Relaxed structures from a DFT study of one Li atom on free-standing monolayer 1H-NbS2 with one S vacancy in the upper face

They can include metastable forms and reference structures, such as a clean host or a free molecule. Learned potentials proposed many of the starting structures, and made any amorphous part.

A slab (LiNb16S31), relaxed in rev-vdW-DF2:
48
Lattice="13.3287 0 0 -6.6643 11.543 0 0 0 17" pbc="T T F"
S 3.389 0.037 6.216
S 9.936 0.039 6.221
S -1.7 2.973 6.217
S 1.694 2.973 6.215
S -4.973 8.649 6.242
S 4.972 8.649 6.244
S 6.661 0.046 6.314
S 5.018 2.94 6.264
S 8.299 2.94 6.265
S -3.344 5.811 6.318
S 0 5.8 6.269
S 3.339 5.81 6.32
S 6.659 5.785 6.289
S -1.676 8.701 6.276
S 1.676 8.701 6.276
S -0.007 0.055 6.804
Nb 1.89 1.12 7.77
Nb 4.983 1.054 7.846
Nb 8.342 1.054 7.847
Nb 11.434 1.127 7.78
Nb 9.955 3.841 7.848
Nb -0.002 3.865 7.814
Nb -1.64 6.78 7.844
Nb 1.644 6.785 7.847
Nb 6.668 9.431 7.771
Nb 0.002 9.639 7.846
Nb -3.331 9.674 7.826
Nb 3.334 9.676 7.827
Nb 3.364 3.842 7.85
Nb 6.656 3.878 7.857
Nb 5.031 6.762 7.857
Nb 8.29 6.756 7.853
S 3.317 0.033 9.41
S 6.661 0.041 9.384
S 10.005 0.034 9.413
S -1.652 2.917 9.407
S 1.643 2.909 9.404
S 5.004 2.924 9.443
S 8.314 2.926 9.44
S -3.333 5.809 9.388
S -0.002 5.781 9.406
S 3.328 5.808 9.392
S -4.979 8.734 9.428
S -1.68 8.707 9.407
S 1.68 8.709 9.411
S 4.982 8.739 9.43
S 6.661 5.766 9.465
Li 6.668 7.708 10.785

A slab (LiNb16S31), relaxed in rev-vdW-DF2:
48
Lattice="13.3287 0 0 -6.6643 11.543 0 0 0 17" pbc="T T F"
S 3.349 0.029 6.196
S 9.9 0.027 6.183
S 1.664 2.948 6.186
S 4.98 2.925 6.232
S 8.263 2.925 6.23
S 11.591 2.957 6.183
S -0.028 5.779 6.229
S 6.621 5.768 6.232
S 4.943 8.629 6.186
S 8.314 8.628 6.196
S 1.645 8.678 6.229
S 6.626 0.038 6.277
S 3.306 5.787 6.284
S 9.945 5.786 6.277
S -1.706 8.681 6.25
S 13.278 0.03 6.762
Nb 1.826 1.105 7.741
Nb 11.399 1.114 7.745
Nb 6.621 9.41 7.742
Nb 4.955 1.036 7.813
Nb 8.313 1.042 7.814
Nb -0.042 3.843 7.778
Nb 3.331 3.826 7.823
Nb 9.918 3.822 7.814
Nb 6.622 3.873 7.822
Nb -1.683 6.738 7.795
Nb 5.016 6.746 7.823
Nb 8.245 6.734 7.813
Nb 1.614 6.764 7.806
Nb -3.382 9.648 7.767
Nb -0.012 9.631 7.795
Nb 3.316 9.658 7.778
S 3.28 0.018 9.386
S 6.628 0.022 9.351
S 9.973 0.012 9.372
S 1.602 2.891 9.372
S 4.974 2.915 9.412
S 8.278 2.916 9.406
S 11.641 2.9 9.372
S -0.036 5.763 9.364
S 3.293 5.794 9.355
S 6.627 5.778 9.412
S 9.959 5.792 9.351
S -1.698 8.676 9.365
S 1.655 8.693 9.364
S 4.961 8.71 9.372
S 8.289 8.693 9.386
Li -3.314 9.609 10.817

A slab (LiNb16S31), relaxed in rev-vdW-DF2:
48
Lattice="13.3287 0 0 -6.6643 11.543 0 0 0 17" pbc="T T F"
S 3.386 0.002 6.217
S 1.691 2.939 6.224
S 4.965 8.609 6.224
S 8.355 8.61 6.216
S 6.665 0.009 6.323
S 9.94 0.005 6.252
S 5.016 2.905 6.267
S 8.301 2.903 6.296
S 11.63 2.933 6.251
S 6.657 5.747 6.267
S 0.001 5.759 6.281
S 3.334 5.77 6.322
S 9.99 5.767 6.323
S -1.674 8.662 6.275
S 1.677 8.663 6.281
S -6.661 11.541 6.816
Nb 1.889 1.088 7.776
Nb 11.459 1.081 7.786
Nb 0.01 3.837 7.833
Nb -1.64 6.743 7.85
Nb 6.667 9.363 7.775
Nb -3.345 9.626 7.818
Nb 0.005 9.592 7.85
Nb 3.347 9.616 7.832
Nb 4.978 1.022 7.851
Nb 8.333 1.005 7.859
Nb 3.364 3.812 7.855
Nb 9.961 3.825 7.859
Nb 6.646 3.858 7.86
Nb 1.645 6.746 7.854
Nb 5.045 6.724 7.855
Nb 8.269 6.722 7.851
S 6.657 0.001 9.393
S -1.629 2.888 9.439
S 1.649 2.874 9.416
S 4.999 2.897 9.448
S -3.337 5.778 9.393
S 0.002 5.752 9.417
S 3.33 5.773 9.393
S 6.655 5.765 9.448
S -4.999 8.679 9.408
S -1.69 8.672 9.408
S 1.684 8.666 9.417
S 5.001 8.678 9.415
S -3.351 11.533 9.408
S 3.349 11.51 9.438
S 8.284 2.913 9.465
Li 9.966 1.941 10.784

A slab (LiNb16S31), relaxed in rev-vdW-DF2:
48
Lattice="13.3287 0 0 -6.6643 11.543 0 0 0 17" pbc="T T F"
S 1.698 2.888 6.198
S 5.02 2.858 6.231
S 8.299 2.858 6.234
S 11.623 2.888 6.2
S 6.659 5.706 6.228
S -1.674 8.627 6.231
S 1.674 8.627 6.231
S 4.971 8.567 6.181
S 8.355 8.568 6.179
S -3.279 11.509 6.181
S 3.275 11.512 6.188
S 0 5.723 6.251
S 3.344 5.725 6.28
S 9.98 5.725 6.278
S -0.004 11.514 6.282
S 6.657 11.495 6.762
Nb 1.878 1.017 7.738
Nb 11.449 1.027 7.747
Nb 6.669 9.322 7.739
Nb 4.979 0.977 7.819
Nb 8.345 0.978 7.821
Nb -0.003 3.783 7.766
Nb 3.371 3.773 7.816
Nb 6.657 3.817 7.821
Nb 9.951 3.777 7.815
Nb -1.667 6.709 7.798
Nb 1.667 6.711 7.8
Nb 5.053 6.688 7.817
Nb 8.268 6.683 7.813
Nb -3.352 9.582 7.779
Nb 0.005 9.556 7.805
Nb 3.354 9.586 7.779
S 1.651 2.826 9.384
S 11.669 2.834 9.388
S 5.009 2.855 9.411
S 8.31 2.857 9.408
S -0.001 5.728 9.369
S 3.333 5.733 9.354
S 6.661 5.722 9.41
S 9.991 5.734 9.351
S -1.69 8.63 9.363
S 1.69 8.631 9.365
S 5 8.643 9.373
S 8.33 8.638 9.372
S -3.355 11.486 9.372
S -0.005 11.501 9.352
S 3.348 11.487 9.373
Li -0.001 3.861 10.821

A slab (LiNb16S31), relaxed in rev-vdW-DF2:
48
Lattice="13.3287 0 0 -6.6643 11.543 0 0 0 17" pbc="T T F"
Li 6.662 9.692 6.244
S 3.381 0.001 7.535
S 9.942 0.002 7.536
S 1.687 2.928 7.531
S 11.635 2.928 7.532
S 6.661 0.014 7.621
S 5.013 2.904 7.566
S 8.303 2.906 7.57
S 0.001 5.768 7.582
S 3.341 5.777 7.625
S 6.66 5.764 7.573
S 9.981 5.778 7.625
S -4.983 8.633 7.557
S 4.978 8.633 7.557
S -1.675 8.669 7.594
S 1.677 8.669 7.588
S 6.661 11.535 8.107
Nb 1.884 1.089 9.104
Nb 11.439 1.092 9.108
Nb -0.004 3.829 9.128
Nb -3.332 9.637 9.149
Nb 3.334 9.644 9.148
Nb 4.975 1.018 9.154
Nb 8.349 1.016 9.155
Nb 3.362 3.808 9.158
Nb 9.961 3.806 9.157
Nb 6.654 3.861 9.151
Nb -1.643 6.737 9.161
Nb 1.649 6.747 9.163
Nb 5.047 6.731 9.171
Nb 8.276 6.729 9.17
Nb 6.663 9.38 9.211
Nb 0.01 9.602 9.161
S 3.324 0 10.728
S 6.66 0.014 10.689
S 9.999 0 10.73
S -1.653 2.886 10.723
S 1.647 2.883 10.722
S 5.009 2.902 10.74
S 8.309 2.904 10.735
S 0 5.745 10.719
S 3.331 5.769 10.697
S 6.661 5.757 10.746
S 9.992 5.771 10.696
S -1.68 8.67 10.719
S 1.683 8.671 10.726
S -4.971 8.663 10.756
S 4.967 8.664 10.756

A slab (LiNb16S31), relaxed in rev-vdW-DF2:
48
Lattice="13.3287 0 0 -6.6643 11.543 0 0 0 17" pbc="T T F"
Li 6.661 7.637 6.214
S 3.388 0.006 7.569
S 9.938 0.008 7.574
S 1.69 2.928 7.569
S 5.014 2.891 7.603
S 8.305 2.892 7.607
S 11.633 2.928 7.571
S 6.661 5.72 7.59
S 0.001 5.76 7.618
S -4.962 8.635 7.56
S 4.96 8.635 7.561
S -1.668 8.664 7.618
S 1.669 8.664 7.616
S 6.661 0.008 7.661
S 3.337 5.769 7.657
S 9.988 5.77 7.656
S 13.324 0.003 8.192
Nb 1.891 1.085 9.137
Nb 11.434 1.091 9.145
Nb 4.984 1.016 9.197
Nb 8.341 1.015 9.199
Nb -0.002 3.825 9.168
Nb 3.368 3.803 9.197
Nb 6.655 3.837 9.193
Nb 9.955 3.801 9.196
Nb -1.642 6.741 9.193
Nb 1.646 6.747 9.195
Nb 5.034 6.727 9.197
Nb 8.29 6.724 9.195
Nb 6.667 9.378 9.175
Nb -3.33 9.631 9.167
Nb 0.005 9.598 9.195
Nb 3.333 9.635 9.167
S 6.661 0.002 10.731
S 3.333 5.771 10.729
S 9.991 5.773 10.726
S -1.654 2.886 10.762
S 1.648 2.88 10.759
S 5.01 2.895 10.786
S 8.309 2.897 10.782
S 0 5.745 10.753
S 6.661 5.754 10.759
S -4.982 8.668 10.753
S -1.685 8.667 10.75
S 1.686 8.668 10.754
S 4.983 8.672 10.754
S -3.342 11.529 10.759
S 3.337 11.529 10.762

A slab (LiNb16S31), relaxed in rev-vdW-DF2:
48
Lattice="13.3287 0 0 -6.6643 11.543 0 0 0 17" pbc="T T F"
Li -0.005 1.759 6.327
S 1.712 2.943 7.433
S 11.608 2.946 7.431
S 3.376 0.003 7.454
S 6.661 0.012 7.537
S 9.947 0.004 7.455
S 5.021 2.904 7.484
S 8.297 2.906 7.487
S 0.001 5.77 7.5
S 3.345 5.776 7.543
S 6.659 5.759 7.487
S 9.979 5.778 7.54
S 4.976 8.62 7.466
S 8.35 8.62 7.465
S -1.678 8.666 7.506
S 1.679 8.665 7.504
S 6.66 11.532 8.06
Nb 1.898 1.076 9.045
Nb 11.429 1.086 9.045
Nb -0.004 3.843 9.048
Nb 4.977 1.02 9.073
Nb 8.347 1.021 9.072
Nb 3.37 3.81 9.077
Nb 9.951 3.814 9.074
Nb 6.656 3.863 9.073
Nb -1.653 6.739 9.076
Nb 1.653 6.745 9.079
Nb 5.055 6.731 9.086
Nb 8.266 6.726 9.083
Nb 6.67 9.357 9.052
Nb -3.346 9.629 9.059
Nb 0.005 9.605 9.073
Nb 3.352 9.635 9.057
S 6.662 0.011 10.608
S -1.658 2.898 10.631
S 1.646 2.894 10.63
S -0.001 5.748 10.63
S 3.334 5.77 10.614
S 9.989 5.772 10.611
S -1.681 8.671 10.633
S 1.684 8.673 10.635
S 3.331 11.538 10.65
S 5.011 2.899 10.662
S 8.309 2.901 10.657
S 6.661 5.756 10.673
S -4.985 8.668 10.659
S 4.985 8.674 10.659
S -3.336 11.536 10.653

A slab (LiNb16S31), relaxed in rev-vdW-DF2:
48
Lattice="13.3287 0 0 -6.6643 11.543 0 0 0 17" pbc="T T F"
S -1.654 2.913 6.245
S 3.316 11.519 6.245
S 6.658 0.005 6.306
S 1.656 2.878 6.273
S 5.014 2.895 6.261
S 8.31 2.898 6.26
S 0.002 5.75 6.277
S 3.34 5.767 6.309
S 6.664 5.754 6.261
S 9.989 5.776 6.306
S -4.993 8.672 6.281
S -1.688 8.67 6.288
S 1.686 8.667 6.277
S 5 8.67 6.273
S -3.342 11.531 6.28
Nb 4.979 1.016 7.846
Nb 8.348 1.013 7.832
Nb 11.448 1.087 7.79
Nb 3.361 3.804 7.845
Nb 9.962 3.807 7.832
Nb -1.645 6.738 7.841
Nb 1.65 6.743 7.838
Nb 5.051 6.73 7.845
Nb 8.274 6.724 7.846
Nb 0.007 9.599 7.841
Nb 1.891 1.083 7.898
Nb 0.013 3.835 7.853
Nb 6.662 3.849 7.851
Nb 6.672 9.364 7.9
Nb -3.343 9.626 7.874
Nb 3.35 9.615 7.853
S 13.315 0.008 8.888
S 6.67 0.009 9.378
S 9.96 0 9.445
S -1.684 2.917 9.445
S 5.017 2.899 9.435
S 8.315 2.895 9.426
S 6.662 5.748 9.435
S 0.007 5.756 9.411
S 3.34 5.767 9.379
S 9.991 5.763 9.378
S -1.668 8.659 9.417
S 1.683 8.659 9.412
S 3.379 0.001 9.473
S 1.689 2.932 9.465
S -4.975 8.616 9.473
S 4.97 8.615 9.466
Li 11.721 0.928 10.755

A slab (LiNb16S31), relaxed in rev-vdW-DF2:
48
Lattice="13.3287 0 0 -6.6643 11.543 0 0 0 17" pbc="T T F"
S 5.01 2.893 6.337
S 8.31 2.894 6.342
S 6.66 5.751 6.326
S -4.987 8.663 6.339
S 4.985 8.668 6.338
S -3.337 11.53 6.344
S 3.333 11.532 6.346
S 6.661 0.005 6.388
S -1.657 2.891 6.364
S 1.646 2.887 6.366
S -0.001 5.741 6.364
S 3.333 5.764 6.382
S 9.989 5.766 6.384
S -1.682 8.666 6.363
S 1.685 8.668 6.359
Nb 4.977 1.012 7.924
Nb 8.348 1.013 7.924
Nb -0.005 3.84 7.948
Nb 3.367 3.805 7.921
Nb 9.955 3.809 7.923
Nb 6.656 3.856 7.924
Nb -1.65 6.734 7.92
Nb 1.651 6.741 7.917
Nb 5.052 6.726 7.91
Nb 8.268 6.722 7.913
Nb 6.668 9.351 7.948
Nb -3.346 9.623 7.938
Nb 0.006 9.598 7.922
Nb 3.35 9.63 7.939
Nb 1.897 1.071 7.953
Nb 11.43 1.08 7.952
S 6.66 11.527 8.94
S 6.66 0.005 9.459
S 5.02 2.898 9.511
S 8.298 2.899 9.509
S 0.001 5.763 9.496
S 3.344 5.77 9.454
S 6.659 5.753 9.508
S 9.979 5.773 9.456
S 4.976 8.614 9.532
S 8.35 8.614 9.533
S -1.678 8.66 9.489
S 1.679 8.659 9.492
S -3.288 11.539 9.544
S 3.283 11.54 9.543
S 1.711 2.939 9.565
S 11.609 2.941 9.567
Li -0.005 1.754 10.674

A slab (LiNb16S31), relaxed in rev-vdW-DF2:
48
Lattice="13.3287 0 0 -6.6643 11.543 0 0 0 17" pbc="T T F"
S 8.099 2.715 6.231
S -3.28 6.042 6.24
S 6.634 5.744 6.53
S -5.026 8.715 6.549
S -0.097 11.466 6.533
S 3.26 0.005 6.612
S 4.946 2.857 6.602
S -1.648 8.695 6.554
S 0.06 5.669 6.7
S 3.364 5.744 6.652
S 1.707 8.648 6.664
S 5.006 8.699 6.681
S 10.102 0.085 6.845
S 1.632 2.853 6.765
S -1.602 2.882 6.945
Nb 9.673 4.015 7.346
Nb 8.318 6.701 8.027
Nb 8.179 0.804 8.059
Nb 6.688 3.781 8.073
Nb -1.652 6.777 8.067
Nb 4.981 0.942 8.167
Nb 3.383 3.853 8.237
Nb 1.737 6.72 8.226
Nb 5.049 6.677 8.191
Nb 6.741 9.426 8.224
Nb -3.341 9.614 8.161
Nb -0.028 9.58 8.18
Nb 1.858 0.98 8.307
Nb 3.312 9.594 8.264
Nb 0.11 3.855 8.454
S 12.948 0.183 8.659
Nb 10.988 1.78 8.965
S 8.707 2.852 9.384
S 10.038 5.575 9.374
S 5.117 2.856 9.728
S 6.777 5.689 9.658
S 8.377 8.54 9.742
S -1.686 8.597 9.716
S -0.029 11.533 9.73
S 3.41 5.76 9.787
S -0.027 5.857 9.789
S 1.64 8.623 9.783
S 5.022 8.609 9.826
S -3.284 11.486 9.822
S 1.803 2.846 9.903
S 3.091 11.44 9.978
S -1.258 2.98 10.535
Li 5.249 10.791 10.769

A slab (LiNb16S31), relaxed in rev-vdW-DF2:
48
Lattice="13.3287 0 0 -6.6643 11.543 0 0 0 17" pbc="T T F"
Li 9.981 1.897 6.215
S 5.047 2.846 7.603
S -1.632 2.873 7.562
S 1.738 2.875 7.571
S 8.319 2.857 7.588
S 0.045 5.707 7.615
S 6.692 5.697 7.604
S 5.014 8.548 7.571
S -4.936 8.557 7.566
S -1.635 8.604 7.617
S 1.714 8.597 7.615
S -3.245 11.487 7.566
S 3.331 11.467 7.562
S 3.375 5.711 7.662
S 10.028 5.712 7.653
S 0.037 11.493 7.653
S -6.63 11.488 8.193
Nb 1.931 1.028 9.136
Nb 6.709 9.304 9.137
Nb 8.376 0.946 9.192
Nb 5.019 0.963 9.193
Nb 11.488 1.027 9.179
Nb 0.05 3.781 9.166
Nb 3.405 3.753 9.2
Nb 6.684 3.801 9.193
Nb 10.002 3.763 9.192
Nb -1.604 6.684 9.191
Nb 1.686 6.687 9.196
Nb 5.086 6.665 9.2
Nb 8.309 6.662 9.193
Nb 0.044 9.537 9.19
Nb -3.305 9.568 9.167
Nb 3.385 9.557 9.166
S -3.297 5.713 10.724
S 3.37 5.715 10.733
S -1.647 8.611 10.749
S 0.037 11.489 10.724
S -1.614 2.841 10.753
S 1.684 2.824 10.759
S 5.05 2.838 10.785
S 8.349 2.84 10.755
S 0.038 5.69 10.752
S 6.701 5.698 10.785
S -4.954 8.613 10.758
S 1.725 8.613 10.752
S 5.03 8.62 10.759
S -3.302 11.474 10.758
S 3.367 11.468 10.753

A slab (LiNb16S31), relaxed in rev-vdW-DF2:
48
Lattice="13.3287 0 0 -6.6643 11.543 0 0 0 17" pbc="T T F"
Li 3.325 9.616 6.179
S 3.354 0.012 7.627
S 6.698 0.024 7.648
S 10.046 0.021 7.613
S -1.606 2.902 7.628
S 1.683 2.895 7.627
S 5.044 2.915 7.588
S 8.349 2.919 7.592
S -3.295 5.799 7.648
S 0.037 5.766 7.636
S 3.369 5.793 7.646
S 6.7 5.78 7.588
S -4.957 8.707 7.628
S -1.651 8.694 7.637
S 1.706 8.681 7.634
S 5.044 8.7 7.616
Nb 5.015 1.043 9.186
Nb 8.372 1.039 9.184
Nb 0.044 3.846 9.222
Nb 3.405 3.824 9.182
Nb 9.992 3.83 9.179
Nb 6.693 3.873 9.177
Nb 1.69 6.745 9.201
Nb 5.085 6.739 9.183
Nb 8.31 6.745 9.181
Nb -1.608 6.763 9.196
Nb 0.022 9.635 9.204
Nb -3.307 9.657 9.221
Nb 3.389 9.655 9.236
Nb 1.932 1.107 9.261
Nb 11.502 1.115 9.253
Nb 6.723 9.41 9.261
S 0.042 0.033 10.235
S 6.7 0.041 10.723
S -3.307 5.791 10.719
S 3.383 5.786 10.721
S 1.709 8.682 10.75
S 3.427 0.026 10.821
S 9.977 0.035 10.801
S 5.057 2.925 10.771
S 8.341 2.928 10.765
S -1.665 2.953 10.811
S 1.735 2.957 10.818
S 0.033 5.782 10.77
S 6.702 5.769 10.769
S -4.94 8.631 10.818
S 5.015 8.63 10.802
S -1.641 8.682 10.77

A slab (Nb16S31), relaxed in rev-vdW-DF2:
47
Lattice="13.3287 0 0 -6.6643 11.543 0 0 0 17" pbc="T T F"
S 3.347 0.022 6.89
S 9.908 0.026 6.902
S 4.98 2.923 6.929
S 8.265 2.923 6.933
S 11.596 2.95 6.902
S 1.658 2.952 6.89
S -0.035 5.781 6.942
S 6.623 5.769 6.929
S 4.937 8.632 6.89
S 8.319 8.634 6.89
S -1.711 8.683 6.942
S 1.64 8.684 6.942
S 6.626 0.027 6.987
S 3.299 5.791 6.986
S 9.954 5.791 6.987
S 13.287 0.024 7.52
Nb 4.947 1.04 8.517
Nb 8.312 1.042 8.522
Nb 1.858 1.11 8.453
Nb 11.399 1.114 8.475
Nb -0.033 3.848 8.491
Nb 3.333 3.828 8.521
Nb 9.917 3.824 8.522
Nb 6.62 3.873 8.52
Nb 5.016 6.743 8.521
Nb 8.237 6.739 8.517
Nb -1.676 6.762 8.516
Nb 1.613 6.764 8.517
Nb 6.632 9.379 8.453
Nb -3.376 9.645 8.49
Nb -0.03 9.614 8.516
Nb 3.316 9.647 8.491
S 3.284 0.008 10.078
S 6.623 0.021 10.052
S 9.963 0.007 10.086
S 1.613 2.899 10.082
S 4.972 2.917 10.11
S 8.271 2.92 10.109
S 11.64 2.912 10.086
S -0.036 5.767 10.077
S 3.294 5.794 10.055
S 6.625 5.778 10.11
S 9.958 5.796 10.051
S -1.724 8.691 10.074
S 1.652 8.691 10.077
S 4.961 8.697 10.082
S 8.299 8.695 10.078
